Relaxed surfaces of CaCuSi2 (Cmcm)

Miller indices refer to the conventional cell with roughly a = 4.1 Å, b = 17.4 Å, c = 3.9 Å. A slab's termination, or an adsorbate's site, needn't be the most stable one. Unless it was free, the lattice is the bulk crystal's, which may come from another functional.

A (110) slab (6 Ca, 6 Cu and 12 Si atoms), relaxed in r2SCAN:
24
Lattice="3.8987 0 0 0 8.9662 0 0 0 26.1646" pbc="T T F"
Ca 0.975 6.914 7.658
Si 2.924 4.704 8.288
Cu 0.975 3.322 8.423
Si 0.975 1.012 8.607
Si 2.924 8.746 9.104
Cu 2.924 6.509 9.904
Si 0.975 5.056 10.031
Ca 2.924 2.595 10.598
Ca 0.975 8.136 11.48
Si 2.924 5.72 12.216
Cu 0.975 4.286 12.301
Si 0.975 2.047 12.925
Si 2.924 0.773 13.239
Si 0.975 6.066 13.948
Cu 2.924 7.5 13.863
Ca 2.924 3.65 14.685
Ca 0.975 0.225 15.566
Si 2.924 6.73 16.134
Cu 0.975 5.277 16.26
Si 0.975 3.04 17.06
Si 2.924 1.808 17.558
Cu 2.924 8.464 17.741
Si 0.975 7.082 17.876
Ca 2.924 4.872 18.506

A (110) slab with Ca2 beyond the crystal's formula (14 Ca, 12 Cu and 24 Si atoms), relaxed in r2SCAN:
50
Lattice="3.8987 0 0 0 17.9324 0 0 0 27.8548" pbc="T T F"
Ca 2.924 2.917 7.552
Ca 0.975 16.845 8.422
Ca 0.975 7.85 8.505
Si 2.924 5.638 9.084
Si 2.924 14.618 9.115
Cu 0.975 4.321 9.304
Cu 0.975 13.252 9.287
Si 0.975 10.938 9.464
Si 0.975 2.017 9.625
Si 2.924 9.696 9.937
Si 2.924 0.715 9.962
Cu 2.924 7.449 10.723
Cu 2.924 16.422 10.72
Si 0.975 15 10.883
Si 0.975 6.051 10.95
Ca 2.924 3.586 11.51
Ca 2.924 12.513 11.45
Ca 0.975 0.117 12.326
Ca 0.975 9.079 12.322
Si 2.924 6.641 13.039
Si 2.924 15.61 13.026
Cu 0.975 5.238 13.2
Cu 0.975 14.204 13.163
Si 0.975 2.986 13.766
Si 0.975 11.953 13.761
Si 2.924 1.714 14.089
Si 2.924 10.679 14.094
Cu 2.924 8.428 14.692
Cu 2.924 17.394 14.655
Si 0.975 7.023 14.829
Si 0.975 15.992 14.816
Ca 2.924 4.582 15.529
Ca 2.924 13.553 15.532
Ca 0.975 1.114 16.344
Ca 0.975 10.119 16.405
Si 2.924 16.581 16.904
Si 2.924 7.632 16.972
Cu 0.975 6.21 17.135
Cu 0.975 15.183 17.132
Si 0.975 3.985 17.893
Si 0.975 12.936 17.918
Si 2.924 2.683 18.23
Si 2.924 11.694 18.39
Cu 2.924 0.379 18.55
Cu 2.924 9.38 18.568
Si 0.975 8.014 18.739
Si 0.975 16.994 18.771
Ca 2.924 5.787 19.433
Ca 2.924 14.782 19.35
Ca 0.975 1.783 20.303

A (110) slab with Ca2Si4 beyond the crystal's formula (8 Ca, 6 Cu and 16 Si atoms), relaxed in r2SCAN:
30
Lattice="3.8987 0 0 0 8.9662 0 0 0 29.6326" pbc="T T F"
Si 2.924 6.446 7.671
Si 0.975 5.081 7.844
Ca 2.924 2.952 8.405
Ca 0.975 8 9.273
Si 2.924 5.637 10.014
Cu 0.975 4.318 10.21
Si 0.975 2.008 10.527
Si 2.924 0.731 10.879
Cu 2.924 7.465 11.573
Si 0.975 6.108 11.866
Ca 2.924 3.596 12.406
Ca 0.975 0.113 13.218
Si 2.924 6.617 13.862
Cu 0.975 5.254 14.122
Si 0.975 2.99 14.678
Si 2.924 1.71 14.955
Cu 2.924 8.412 15.51
Si 0.975 7.049 15.771
Ca 2.924 4.587 16.415
Ca 0.975 1.104 17.227
Si 2.924 7.558 17.767
Cu 0.975 6.201 18.06
Si 0.975 3.969 18.753
Si 2.924 2.692 19.106
Cu 2.924 0.382 19.423
Si 0.975 8.029 19.619
Ca 2.924 5.666 20.36
Ca 0.975 1.748 21.228
Si 2.924 8.585 21.789
Si 0.975 7.22 21.962

A (110) slab with Ca4Si2 beyond the crystal's formula (16 Ca, 12 Cu and 26 Si atoms), relaxed in r2SCAN:
54
Lattice="7.7974 0 0 0 8.9662 0 0 0 28.9985" pbc="T T F"
Si 0.971 5.411 7.812
Ca 2.846 3.08 8.06
Ca 6.897 3.075 8.058
Ca 0.971 8.14 8.945
Ca 4.87 7.887 8.994
Si 2.808 5.728 9.443
Si 6.931 5.724 9.416
Cu 4.871 4.562 9.791
Si 4.872 2.099 9.968
Cu 0.973 4.355 10.045
Si 0.97 2.032 10.091
Si 2.954 0.822 10.579
Si 6.786 0.817 10.58
Cu 2.907 7.485 11.09
Cu 6.836 7.471 11.089
Si 0.978 6.144 11.601
Si 4.865 6.152 11.684
Ca 2.967 3.644 12.073
Ca 6.777 3.647 12.068
Ca 0.977 0.14 12.852
Ca 4.869 0.129 12.863
Si 2.937 6.637 13.397
Si 6.806 6.631 13.399
Cu 0.975 5.31 13.884
Cu 4.873 5.292 13.937
Si 0.978 3.008 14.365
Si 4.87 2.997 14.385
Si 2.92 1.692 14.634
Si 6.826 1.703 14.613
Cu 2.923 8.356 15.114
Cu 6.823 8.374 15.061
Si 0.961 7.03 15.601
Si 4.89 7.035 15.6
Ca 2.922 4.56 16.147
Ca 6.827 4.571 16.136
Ca 0.932 1.056 16.926
Ca 4.919 1.053 16.931
Si 6.831 7.514 17.315
Si 2.92 7.522 17.398
Cu 0.992 6.182 17.908
Cu 4.86 6.195 17.91
Si 0.944 3.878 18.42
Si 4.91 3.883 18.418
Si 2.929 2.668 18.908
Cu 2.926 0.345 18.953
Si 6.825 2.601 19.031
Cu 6.825 0.138 19.207
Si 1.09 7.938 19.555
Si 4.765 7.942 19.582
Ca 6.826 5.779 20.005
Ca 2.927 5.526 20.054
Ca 1.053 1.62 20.939
Ca 4.799 1.625 20.94
Si 2.927 8.255 21.186

A (110) slab with Ca2 beyond the crystal's formula (8 Ca, 6 Cu and 12 Si atoms), relaxed in r2SCAN:
26
Lattice="3.8987 0 0 0 8.9662 0 0 0 27.8548" pbc="T T F"
Ca 2.924 2.982 7.528
Ca 0.975 7.879 8.438
Si 2.924 5.65 9.057
Cu 0.975 4.348 9.298
Si 0.975 2.007 9.535
Si 2.924 0.74 10
Cu 2.924 7.451 10.684
Si 0.975 6.074 10.963
Ca 2.924 3.587 11.498
Ca 0.975 0.114 12.327
Si 2.924 6.627 12.992
Cu 0.975 5.249 13.217
Si 0.975 2.989 13.775
Si 2.924 1.711 14.08
Cu 2.924 8.417 14.638
Si 0.975 7.039 14.863
Ca 2.924 4.586 15.528
Ca 0.975 1.113 16.356
Si 2.924 7.592 16.892
Cu 0.975 6.215 17.17
Si 0.975 3.96 17.854
Si 2.924 2.693 18.32
Cu 2.924 0.352 18.557
Si 0.975 8.016 18.797
Ca 2.924 5.787 19.417
Ca 0.975 1.718 20.327

A (110) slab with Si2 beyond the crystal's formula (12 Ca, 12 Cu and 26 Si atoms), relaxed in r2SCAN:
50
Lattice="7.7974 0 0 0 8.9662 0 0 0 30.7047" pbc="T T F"
Si 2.923 1.196 9.235
Ca 1.042 7.861 9.825
Ca 4.805 7.862 9.83
Si 2.923 5.668 10.61
Si 6.822 5.651 10.552
Si 1.084 1.991 10.714
Si 4.761 1.99 10.719
Cu 0.987 4.309 10.679
Cu 4.86 4.309 10.69
Si 6.823 0.735 11.227
Si 2.92 0.692 11.599
Cu 6.825 7.476 12.113
Si 0.95 6.016 12.318
Si 4.896 6.022 12.325
Cu 2.92 7.406 12.257
Ca 6.826 3.487 12.805
Ca 2.92 3.549 12.869
Ca 0.93 0.122 13.748
Ca 4.918 0.123 13.734
Si 2.923 6.657 14.523
Si 6.824 6.677 14.456
Cu 0.948 5.214 14.568
Cu 4.899 5.222 14.577
Si 0.971 2.987 15.195
Si 4.877 2.987 15.179
Si 2.928 1.713 15.509
Si 6.819 1.713 15.525
Cu 6.797 8.444 16.127
Cu 2.951 8.452 16.137
Si 0.975 7.009 16.181
Si 4.872 6.99 16.249
Ca 2.969 4.578 16.957
Ca 6.778 4.577 16.97
Ca 0.979 1.15 17.836
Ca 4.87 1.213 17.9
Cu 0.979 6.26 18.448
Si 2.948 7.65 18.387
Si 6.8 7.644 18.38
Cu 4.871 6.19 18.592
Si 0.979 4.008 19.106
Si 4.873 3.965 19.478
Cu 2.912 0.391 20.026
Cu 6.836 0.391 20.014
Si 2.814 2.709 19.991
Si 6.935 2.71 19.986
Si 0.976 7.999 20.095
Si 4.874 8.015 20.153
Ca 2.857 5.805 20.879
Ca 6.891 5.804 20.874
Si 0.976 3.504 21.469

A (110) slab with Ca2Si8 beyond the crystal's formula (6 Ca, 4 Cu and 16 Si atoms), relaxed in r2SCAN:
26
Lattice="3.8987 0 0 0 8.9662 0 0 0 27.3112" pbc="T T F"
Si 0.975 0.788 7.408
Si 2.924 8.535 7.642
Si 2.924 6.335 8.392
Si 0.975 5.034 8.638
Ca 2.924 2.621 8.965
Ca 0.975 8.064 10.098
Si 2.924 5.673 10.822
Cu 0.975 4.306 10.929
Si 0.975 2.032 11.386
Si 2.924 0.77 11.777
Cu 2.924 7.481 12.386
Si 0.975 6.089 12.647
Ca 2.924 3.596 13.236
Ca 0.975 0.164 14.075
Si 2.924 6.637 14.664
Cu 0.975 5.245 14.925
Si 0.975 2.99 15.535
Si 2.924 1.727 15.925
Cu 2.924 8.42 16.383
Si 0.975 7.053 16.49
Ca 2.924 4.663 17.213
Ca 0.975 1.138 18.346
Si 2.924 7.692 18.674
Si 0.975 6.391 18.919
Si 0.975 4.191 19.669
Si 2.924 2.972 19.903
